Relaxed structures: P-3m1 Sc2C(0001) on Pna21 ZnCl2(110)

13 cells of Sc2C(0001) on 2 of ZnCl2(110), with [2-750] along [1-11]; the film is strained by +1.1% and −4.9% in the plane and +0.5% along its normal. The learned potential PET-MAD placed the film on the substrate, for up to three pairs of terminations. DFT then relaxed up to 6 Å on each side of the interface, with the rest of the substrate held and the rest of the film rigid, and the same atoms of each slab alone.

The interface (39 C, 64 Cl, 78 Sc and 32 Zn atoms), relaxed in r2SCAN+rVV10:
213
Lattice="6.0558 9.8617 0 -6.0558 9.8617 0 0 0 48" pbc="T T F"
Cl 0.958 5.271 6.888
Cl 0.958 15.133 6.888
Cl -2.267 9.799 7.803
Cl 3.789 9.799 7.803
Cl 0.655 1.963 8.319
Cl 0.655 11.825 8.319
Zn 0.223 6.138 8.699
Zn 0.223 15.999 8.699
Cl -2.103 6.219 8.784
Zn -3.268 11.493 8.754
Zn 2.788 11.493 8.754
Cl -2.103 16.081 8.784
Zn -2.928 8.181 9.371
Zn 3.128 8.181 9.371
Cl 0.863 8.257 9.372
Cl 0.863 18.119 9.372
Cl -2.33 12.841 10.213
Cl 3.725 12.841 10.213
Zn -0.032 2.904 10.297
Zn -0.032 12.766 10.297
Cl 0.714 4.959 10.674
Cl 0.714 14.821 10.674
Cl -2.28 9.14 11.353
Cl 3.776 9.14 11.353
Cl 0.689 1.441 11.878
Cl 0.689 11.303 11.878
Cl -2.274 5.75 12.67
Cl -2.274 15.612 12.67
Cl 0.743 7.794 13.122
Zn -3.039 7.853 13.073
Zn 3.016 7.853 13.073
Cl 0.743 17.656 13.122
Cl -2.285 12.126 13.831
Cl 3.771 12.126 13.831
Zn -0.012 2.226 13.897
Zn -0.012 12.087 13.897
Zn -3.039 14.219 14.286
Zn 3.016 14.219 14.286
Cl 0.743 4.319 14.352
Cl 0.743 14.18 14.352
Zn -0.012 8.591 15.11
Cl 3.771 8.65 15.062
Cl -2.284 8.65 15.062
Zn -0.012 18.453 15.11
Cl -5.302 10.694 15.514
Cl 0.754 10.694 15.514
Cl -2.274 5.104 16.293
Cl -2.274 14.966 16.293
Cl 0.754 7.229 16.753
Cl 0.754 17.091 16.753
Cl -2.274 11.501 17.532
Cl 3.781 11.501 17.532
Zn -3.039 13.604 17.936
Zn 3.016 13.604 17.936
Cl 0.743 3.683 17.984
Cl 0.743 13.545 17.984
Cl -2.285 8.015 18.693
Cl 3.771 8.015 18.693
Zn -0.012 7.976 18.759
Zn -0.012 17.838 18.759
Zn -3.039 10.108 19.149
Zn 3.016 10.108 19.149
Cl -5.312 10.069 19.215
Cl 0.743 10.069 19.215
Cl -2.285 4.539 19.924
Cl -2.285 14.401 19.924
Zn -0.012 4.48 19.973
Zn -0.012 14.342 19.973
Cl 0.754 6.583 20.376
Cl 0.754 16.445 20.376
Cl -2.415 10.722 21.286
Cl 3.724 10.723 21.264
Cl 0.912 3.061 21.431
Cl 0.657 12.852 21.52
Cl -2.153 7.083 22.387
Zn -3.219 9.009 22.38
Cl 3.869 7.39 22.645
Zn 2.696 9.244 22.622
Cl 0.635 9.631 23.18
Zn 0.557 14.304 23.382
Zn 0.226 2.029 23.464
Cl 0.563 5.857 23.626
Cl -4.987 8.516 23.564
Cl -1.79 13.932 23.687
Zn 2.146 15.983 23.657
Zn 2.71 5.687 23.789
Zn 0.236 8.781 25.443
Zn -5.529 10.508 25.458
Cl -1.733 3.243 25.942
Cl -2.741 6.739 25.877
Cl 3.492 9.809 25.866
Cl -2.263 11.068 25.894
Cl 0.949 12.329 25.877
Cl 1.585 3.697 26.013
Cl 2.723 6.704 26.014
Cl -0.027 15.908 26.028
Sc 2.902 11.653 27.722
Sc 0.091 2.538 27.801
Sc 1.134 5.527 27.839
Sc 2.02 8.576 27.8
Sc 5.236 9.363 27.835
Sc -3.647 10.094 27.841
Sc -0.363 10.871 27.752
Sc -2.724 13.073 27.832
Sc -2.197 4.824 27.864
Sc -1.265 7.816 27.872
Sc 0.571 13.931 27.864
Sc 1.519 16.883 27.924
Sc -1.708 16.149 27.958
C 1.511 10.384 28.928
C -0.347 4.307 28.988
C 2.911 5.021 29.034
C 0.598 7.33 28.977
C 3.847 8.091 29.02
C -5.024 8.823 29.013
C -1.754 9.602 28.976
C 4.754 11.129 28.974
C -4.09 11.86 29.013
C -0.826 12.639 28.951
C 2.443 13.423 28.959
C -2.663 6.585 29.093
C 0.136 15.663 29.167
Sc 1.044 12.138 30.245
Sc -1.76 3.042 30.271
Sc 1.496 3.78 30.309
Sc -0.789 6.085 30.302
Sc 2.441 6.838 30.313
Sc -3.148 8.366 30.315
Sc 0.133 9.132 30.251
Sc 3.341 9.9 30.257
Sc -5.514 10.63 30.288
Sc -2.211 11.373 30.281
Sc -1.29 14.381 30.332
Sc 1.998 15.158 30.346
Sc -0.366 17.469 30.35
Sc -0.285 4.241 33.309
Sc 2.976 4.999 33.309
Sc -2.614 6.517 33.309
Sc 0.647 7.275 33.309
Sc 3.908 8.034 33.309
Sc -4.943 8.792 33.309
Sc -1.682 9.551 33.309
Sc 1.579 10.31 33.309
Sc 4.839 11.068 33.309
Sc -4.011 11.827 33.309
Sc -0.751 12.585 33.309
Sc 2.51 13.344 33.309
Sc 0.181 15.62 33.309
C -1.685 2.984 34.561
C 1.576 3.743 34.561
C -0.753 6.019 34.561
C 2.508 6.777 34.561
C -3.082 8.294 34.561
C 0.179 9.053 34.561
C 3.439 9.812 34.561
C -5.411 10.57 34.561
C -2.151 11.329 34.561
C 1.11 12.087 34.561
C -1.219 14.363 34.561
C 2.042 15.122 34.561
C -0.287 17.398 34.561
Sc 0.173 2.49 35.806
Sc -2.157 4.766 35.806
Sc 1.104 5.525 35.806
Sc -1.225 7.8 35.806
Sc 2.036 8.559 35.806
Sc 5.297 9.318 35.806
Sc -3.554 10.076 35.806
Sc -0.293 10.835 35.806
Sc 2.968 11.593 35.806
Sc -2.622 13.111 35.806
Sc 0.638 13.869 35.806
Sc -1.691 16.145 35.806
Sc 1.57 16.904 35.806
Sc -1.547 2.545 38.774
Sc 1.714 3.304 38.774
Sc -0.615 5.58 38.774
Sc 2.645 6.338 38.774
Sc -2.945 7.856 38.774
Sc 0.316 8.614 38.774
Sc 3.577 9.373 38.774
Sc -5.274 10.131 38.774
Sc -2.013 10.89 38.774
Sc 1.248 11.649 38.774
Sc -1.081 13.924 38.774
Sc 2.18 14.683 38.774
Sc -0.15 16.959 38.774
C 0.318 2.05 40.053
C -2.011 4.326 40.053
C 1.249 5.084 40.053
C -1.08 7.36 40.053
C 2.181 8.119 40.053
C 5.442 8.877 40.053
C -3.409 9.636 40.053
C -0.148 10.394 40.053
C 3.113 11.153 40.053
C -2.477 12.67 40.053
C 0.784 13.429 40.053
C -1.546 15.705 40.053
C 1.715 16.463 40.053
Sc -0.158 3.836 41.248
Sc -2.487 6.111 41.248
Sc 0.774 6.87 41.248
Sc 4.035 7.629 41.248
Sc -4.816 8.387 41.248
Sc -1.555 9.146 41.248
Sc 1.706 9.904 41.248
Sc 4.967 10.663 41.248
Sc -3.884 11.422 41.248
Sc -0.623 12.18 41.248
Sc 2.637 12.939 41.248
Sc -2.953 14.456 41.248
Sc 0.308 15.215 41.248

The strained slab of P-3m1 Sc2C(0001) alone (39 C and 78 Sc atoms), relaxed in r2SCAN+rVV10:
117
Lattice="6.0558 9.8617 0 -6.0558 9.8617 0 0 0 26.88" pbc="T T F"
Sc 0.223 2.247 6.736
Sc -2.107 4.523 6.736
Sc 1.154 5.281 6.736
Sc -1.175 7.557 6.736
Sc 2.086 8.316 6.736
Sc 5.347 9.074 6.736
Sc -3.504 9.833 6.736
Sc -0.243 10.592 6.736
Sc 3.018 11.35 6.736
Sc -2.572 12.867 6.736
Sc 0.688 13.626 6.736
Sc -1.641 15.902 6.736
Sc 1.62 16.66 6.736
C -0.253 4.033 7.866
C -2.582 6.309 7.866
C 0.679 7.067 7.866
C 3.939 7.826 7.866
C -4.911 8.584 7.866
C -1.651 9.343 7.866
C 1.61 10.102 7.866
C 4.871 10.86 7.866
C -3.98 11.619 7.866
C -0.719 12.378 7.866
C 2.542 13.136 7.866
C -3.048 14.653 7.866
C 0.213 15.412 7.866
Sc -1.65 2.77 9.197
Sc 1.611 3.528 9.197
Sc -0.718 5.804 9.197
Sc 2.543 6.563 9.197
Sc -3.047 8.08 9.197
Sc 0.214 8.839 9.197
Sc 3.474 9.597 9.197
Sc -5.376 10.356 9.197
Sc -2.116 11.114 9.197
Sc 1.145 11.873 9.197
Sc -1.184 14.149 9.197
Sc 2.077 14.907 9.197
Sc -0.252 17.183 9.197
Sc -0.162 3.782 12.19
Sc -2.491 6.058 12.19
Sc 0.769 6.817 12.19
Sc 4.03 7.575 12.19
Sc -4.821 8.334 12.19
Sc -1.56 9.092 12.19
Sc 1.701 9.851 12.19
Sc 4.962 10.61 12.19
Sc -3.889 11.368 12.19
Sc -0.628 12.127 12.19
Sc 2.633 12.885 12.19
Sc -2.957 14.403 12.19
Sc 0.303 15.161 12.19
C 1.699 3.284 13.442
C -0.631 5.56 13.442
C 2.63 6.319 13.442
C -2.96 7.836 13.442
C 0.301 8.595 13.442
C 3.562 9.353 13.442
C -5.289 10.112 13.442
C -2.028 10.87 13.442
C 1.233 11.629 13.442
C 4.493 12.387 13.442
C -1.097 13.905 13.442
C 2.164 14.663 13.442
C -0.165 16.939 13.442
Sc 0.295 2.032 14.687
Sc -2.034 4.308 14.687
Sc 1.227 5.066 14.687
Sc -1.103 7.342 14.687
Sc 2.158 8.101 14.687
Sc 5.419 8.859 14.687
Sc -3.432 9.618 14.687
Sc -0.171 10.376 14.687
Sc 3.09 11.135 14.687
Sc -2.5 12.652 14.687
Sc 0.761 13.411 14.687
Sc -1.568 15.687 14.687
Sc 1.692 16.445 14.687
Sc -0.493 5.121 17.655
Sc 2.768 5.88 17.655
Sc -2.822 7.397 17.655
Sc 0.439 8.156 17.655
Sc 3.7 8.914 17.655
Sc -5.151 9.673 17.655
Sc -1.89 10.431 17.655
Sc 1.37 11.19 17.655
Sc 4.631 11.949 17.655
Sc -4.22 12.707 17.655
Sc -0.959 13.466 17.655
Sc 2.302 14.224 17.655
Sc -0.027 16.5 17.655
C 0.44 1.591 18.934
C -1.889 3.867 18.934
C 1.372 4.626 18.934
C -0.957 6.902 18.934
C 2.304 7.66 18.934
C -3.287 9.177 18.934
C -0.026 9.936 18.934
C 3.235 10.695 18.934
C -2.355 12.212 18.934
C 0.906 12.97 18.934
C -1.423 15.246 18.934
C 1.838 16.005 18.934
C -0.492 18.28 18.934
Sc -0.035 3.377 20.129
Sc -2.364 5.653 20.129
Sc 0.896 6.412 20.129
Sc 4.157 7.17 20.129
Sc -4.694 7.929 20.129
Sc -1.433 8.687 20.129
Sc 1.828 9.446 20.129
Sc 5.089 10.205 20.129
Sc -3.762 10.963 20.129
Sc -0.501 11.722 20.129
Sc 2.76 12.48 20.129
Sc -2.83 13.998 20.129
Sc 0.431 14.756 20.129

The interface (39 C, 64 Cl, 78 Sc and 32 Zn atoms), relaxed in r2SCAN+rVV10:
213
Lattice="6.0558 9.8617 0 -6.0558 9.8617 0 0 0 48" pbc="T T F"
Cl -2.127 3.799 6.866
Cl -2.127 13.661 6.866
Cl -2.314 9.995 7.909
Cl 3.742 9.995 7.909
Zn -2.934 12.245 8.244
Zn 3.122 12.245 8.244
Cl 0.829 2.093 8.388
Cl 0.829 11.955 8.388
Cl -2.364 6.469 9.105
Cl 3.692 6.469 9.105
Cl 0.687 8.465 9.447
Cl 0.687 18.327 9.447
Zn -3.074 8.633 9.485
Zn 2.982 8.633 9.485
Zn -0.28 6.497 9.8
Zn -0.28 16.358 9.8
Zn -0.027 2.758 10.334
Zn -0.027 12.619 10.334
Cl -2.262 12.698 10.441
Cl 3.794 12.698 10.441
Cl 0.828 4.902 10.788
Cl 0.828 14.764 10.788
Cl -2.296 9.195 11.563
Cl 3.76 9.195 11.563
Cl 0.785 1.494 12.059
Cl 0.785 11.355 12.059
Cl -2.274 5.75 12.822
Cl -2.274 15.612 12.822
Zn -3.039 7.853 13.225
Zn 3.016 7.853 13.225
Cl 0.743 7.794 13.274
Cl 0.743 17.656 13.274
Zn -0.012 2.226 14.049
Cl -2.285 12.126 13.983
Zn -0.012 12.087 14.049
Cl 3.771 12.126 13.983
Zn -3.039 14.219 14.438
Zn 3.016 14.219 14.438
Cl 0.743 4.319 14.504
Cl 0.743 14.18 14.504
Cl 3.771 8.65 15.213
Cl -2.284 8.65 15.213
Zn -0.012 8.591 15.262
Zn -0.012 18.453 15.262
Cl -5.302 10.694 15.665
Cl 0.754 10.694 15.665
Cl -2.274 5.104 16.445
Cl -2.274 14.966 16.445
Cl 0.754 7.229 16.905
Cl 0.754 17.091 16.905
Cl -2.274 11.501 17.684
Cl 3.781 11.501 17.684
Cl 0.743 3.683 18.136
Cl 0.743 13.545 18.136
Zn -3.039 13.604 18.088
Zn 3.016 13.604 18.088
Cl -2.285 8.015 18.845
Cl 3.771 8.015 18.845
Zn -0.012 7.976 18.911
Zn -0.012 17.838 18.911
Zn -3.039 10.108 19.301
Zn 3.016 10.108 19.301
Cl -5.312 10.069 19.367
Cl 0.743 10.069 19.367
Cl -2.285 4.539 20.076
Zn -0.012 4.48 20.125
Zn -0.012 14.342 20.125
Cl -2.285 14.401 20.076
Cl 0.754 6.583 20.528
Cl 0.754 16.445 20.528
Cl -2.498 11.082 21.216
Cl 3.722 10.493 21.471
Cl 1.095 13.46 21.899
Cl 0.333 3.459 22.235
Cl -5.223 9.178 22.554
Zn 3.065 8.866 22.939
Cl 0.864 8.657 23.005
Zn -2.944 9.281 23.012
Cl 4.029 6.84 23.248
Zn -0.131 12.125 23.241
Cl -1.995 6.193 23.311
Zn -0.943 4.299 23.912
Zn -0.915 10.038 23.855
Zn -5.867 10.032 24.465
Cl 4.05 9.822 24.956
Cl 3.729 13.092 25.33
Cl 1.02 1.989 25.409
Zn 4.207 6.909 25.636
Zn -2.264 7.044 25.564
Cl -4.842 8.57 25.991
Cl 0.153 5.015 26.07
Cl -2.516 13.807 26.127
Cl 0.759 14.77 26.104
Cl 0.93 8.024 26.211
Cl -1.715 10.353 26.24
Cl 1.47 11.204 26.187
Sc -1.546 3.764 27.901
Sc 3.411 10.578 27.915
Sc 0.752 1.412 27.965
Sc 1.731 4.475 28.035
Sc -0.615 6.771 27.979
Sc -2.978 8.98 28.005
Sc 0.24 9.81 27.991
Sc 1.161 12.882 28.025
Sc 2.121 15.848 28.036
Sc 2.598 7.511 28.072
Sc -2.071 12.096 28.066
Sc -1.14 15.091 28.07
Sc -0.245 18.05 28.054
C 5.336 10.051 29.02
C 0.268 3.211 29.086
C -2.052 5.488 29.118
C -3.492 10.798 29.132
C 3.054 12.357 29.071
C 1.208 6.255 29.2
C -4.415 7.758 29.194
C -1.142 8.532 29.189
C 2.123 9.321 29.172
C -0.219 11.6 29.191
C -2.529 13.849 29.309
C 0.731 14.624 29.292
C -1.607 16.864 29.286
Sc -1.159 1.969 30.361
Sc -0.205 4.988 30.435
Sc -4.887 9.551 30.437
Sc 2.62 14.104 30.446
Sc 3.032 5.766 30.534
Sc -2.52 7.263 30.463
Sc 0.709 8.056 30.478
Sc 3.962 8.835 30.456
Sc -1.619 10.309 30.472
Sc 1.649 11.102 30.451
Sc -3.962 12.572 30.472
Sc -0.674 13.352 30.524
Sc 0.257 16.384 30.533
Sc 0.262 3.195 33.476
Sc -2.067 5.471 33.476
Sc 1.193 6.229 33.476
Sc -4.397 7.746 33.476
Sc -1.136 8.505 33.476
Sc 2.125 9.264 33.476
Sc 5.386 10.022 33.476
Sc -3.465 10.781 33.476
Sc -0.204 11.539 33.476
Sc 3.057 12.298 33.476
Sc -2.533 13.815 33.476
Sc 0.728 14.574 33.476
Sc -1.602 16.849 33.476
C -1.138 1.938 34.728
C -0.207 4.973 34.728
C 3.054 5.731 34.728
C -2.536 7.248 34.728
C 0.725 8.007 34.728
C 3.986 8.766 34.728
C -4.865 9.524 34.728
C -1.604 10.283 34.728
C 1.657 11.041 34.728
C -3.933 12.559 34.728
C -0.672 13.317 34.728
C 2.588 14.076 34.728
C 0.259 16.352 34.728
Sc 0.719 1.444 35.973
Sc -1.61 3.72 35.973
Sc 1.651 4.479 35.973
Sc -0.678 6.754 35.973
Sc 2.582 7.513 35.973
Sc -3.008 9.03 35.973
Sc 0.253 9.789 35.973
Sc 3.514 10.547 35.973
Sc -2.076 12.065 35.973
Sc 1.185 12.823 35.973
Sc -1.144 15.099 35.973
Sc 2.117 15.858 35.973
Sc -0.213 18.133 35.973
Sc -0.069 4.534 38.941
Sc 3.192 5.292 38.941
Sc -2.398 6.81 38.941
Sc 0.863 7.568 38.941
Sc 4.124 8.327 38.941
Sc -4.727 9.085 38.941
Sc -1.466 9.844 38.941
Sc 1.794 10.603 38.941
Sc 5.055 11.361 38.941
Sc -3.796 12.12 38.941
Sc -0.535 12.878 38.941
Sc 2.726 13.637 38.941
Sc 0.397 15.913 38.941
C -1.465 3.28 40.22
C 1.796 4.038 40.22
C -0.533 6.314 40.22
C 2.728 7.073 40.22
C -2.862 8.59 40.22
C 0.399 9.348 40.22
C 3.659 10.107 40.22
C -5.192 10.866 40.22
C -1.931 11.624 40.22
C 1.33 12.383 40.22
C -0.999 14.659 40.22
C 2.262 15.417 40.22
C -0.067 17.693 40.22
Sc 0.389 2.79 41.415
Sc -1.94 5.065 41.415
Sc 1.321 5.824 41.415
Sc -4.269 7.341 41.415
Sc -1.009 8.1 41.415
Sc 2.252 8.858 41.415
Sc 5.513 9.617 41.415
Sc -3.338 10.376 41.415
Sc -0.077 11.134 41.415
Sc 3.184 11.893 41.415
Sc -2.406 13.41 41.415
Sc 0.855 14.169 41.415
Sc -1.474 16.444 41.415
